Relaxed point defects in SnTi4O10 (P-421m)

Each is one defect in a periodic cell, named by the atoms that it adds and removes. Nearby atoms may have rearranged, and its site needn't be the most stable one. Unless it was free, the lattice is the bulk crystal's, which may come from another functional.

One O vacancy (O79Sn8Ti32), relaxed in r2SCAN:
119
Lattice="9.2544 0 0 0 9.2544 0 9.2544 9.2544 15.0566" pbc="T T T"
Sn 9.468 2.527 0.743
O 3.187 0.884 0.831
O 7.917 0.976 0.844
Sn 4.63 2.306 0.802
O 7.825 5.501 0.831
Sn 4.633 6.946 0.796
Sn 9.247 6.943 0.802
O 6.05 3.745 0.852
O 3.15 5.464 0.873
O 1.431 8.364 0.852
O 6.086 8.399 0.85
Ti 7.063 9.376 2.308
O 3.66 3.233 2.389
O 8.383 3.286 2.404
Ti 6.936 4.634 2.382
O 5.544 6.024 2.399
O 10.174 5.973 2.389
O 3.71 7.857 2.399
O 8.35 7.881 2.407
Ti 2.32 9.25 2.382
O 5.567 10.663 2.407
O 10.226 10.697 2.404
Ti 2.476 4.79 2.559
O 6.037 3.73 3.833
O 7.833 5.545 3.843
O 6.071 8.384 3.83
O 10.671 8.35 3.833
O 3.231 10.147 3.843
O 7.873 10.187 3.841
Ti 9.283 11.597 3.816
O 10.702 3.761 3.861
O 3.256 5.569 3.928
Ti 9.275 6.967 3.863
Ti 4.742 7.056 3.877
Ti 4.653 11.588 3.863
Ti 6.997 4.653 5.319
O 10.15 6.035 5.33
O 5.545 6.057 5.324
O 8.361 7.849 5.313
O 3.744 7.858 5.324
Ti 6.936 9.249 5.313
Ti 11.593 9.311 5.319
O 5.535 10.674 5.313
O 10.173 10.674 5.323
O 3.721 12.463 5.33
O 8.36 12.487 5.323
Ti 11.502 4.561 5.419
O 7.837 5.53 6.792
O 12.465 5.524 6.805
Ti 4.558 6.872 6.787
Ti 9.3 6.976 6.804
O 10.667 8.346 6.782
O 6.048 8.361 6.774
O 7.841 10.154 6.786
O 12.471 10.151 6.792
Ti 9.203 11.517 6.789
Ti 4.662 11.614 6.804
O 6.032 12.981 6.782
O 10.653 12.967 6.821
Ti 6.897 9.211 8.249
O 5.521 6.031 8.267
O 10.15 6.031 8.268
O 8.345 7.836 8.265
O 12.972 7.834 8.267
Ti 11.581 9.255 8.26
O 10.145 10.65 8.256
O 5.523 10.659 8.265
O 8.336 12.459 8.256
O 12.972 12.463 8.268
Ti 6.942 13.894 8.26
Ti 11.541 13.855 8.364
Ti 9.201 6.893 9.744
Ti 13.882 6.941 9.742
O 6.021 8.335 9.728
O 10.661 8.335 9.722
O 7.823 10.136 9.73
O 12.464 10.143 9.73
Ti 13.834 11.515 9.744
Ti 9.263 11.576 9.725
O 6.021 12.975 9.722
O 10.647 12.961 9.737
O 7.83 14.777 9.73
O 12.458 14.771 9.751
O 8.339 7.827 11.21
O 12.963 7.815 11.222
Ti 11.475 9.189 11.199
Ti 6.962 9.275 11.179
O 10.136 10.635 11.183
O 14.768 10.652 11.21
O 8.321 12.45 11.183
O 12.971 12.458 11.215
Ti 16.129 13.788 11.199
O 10.145 15.285 11.215
O 14.756 15.277 11.222
Ti 11.616 13.93 11.317
O 10.642 8.307 12.646
O 7.842 10.155 12.628
O 12.486 10.156 12.648
O 10.61 12.923 12.623
O 15.247 12.956 12.646
O 7.842 14.8 12.648
O 15.261 8.32 12.672
Ti 9.233 11.547 12.666
Ti 13.818 11.513 12.675
O 12.439 14.753 12.742
Ti 9.199 16.131 12.675
Ti 13.914 16.227 12.671
O 10.116 10.639 14.147
O 17.58 12.429 14.147
O 14.778 10.691 14.216
O 12.98 12.425 14.225
O 10.112 15.293 14.225
O 14.753 15.304 14.227
O 12.991 17.067 14.227
O 17.632 17.092 14.216
Sn 11.557 9.23 14.256
Sn 16.222 9.281 14.273
Sn 16.171 13.871 14.256
Sn 11.428 13.741 14.371
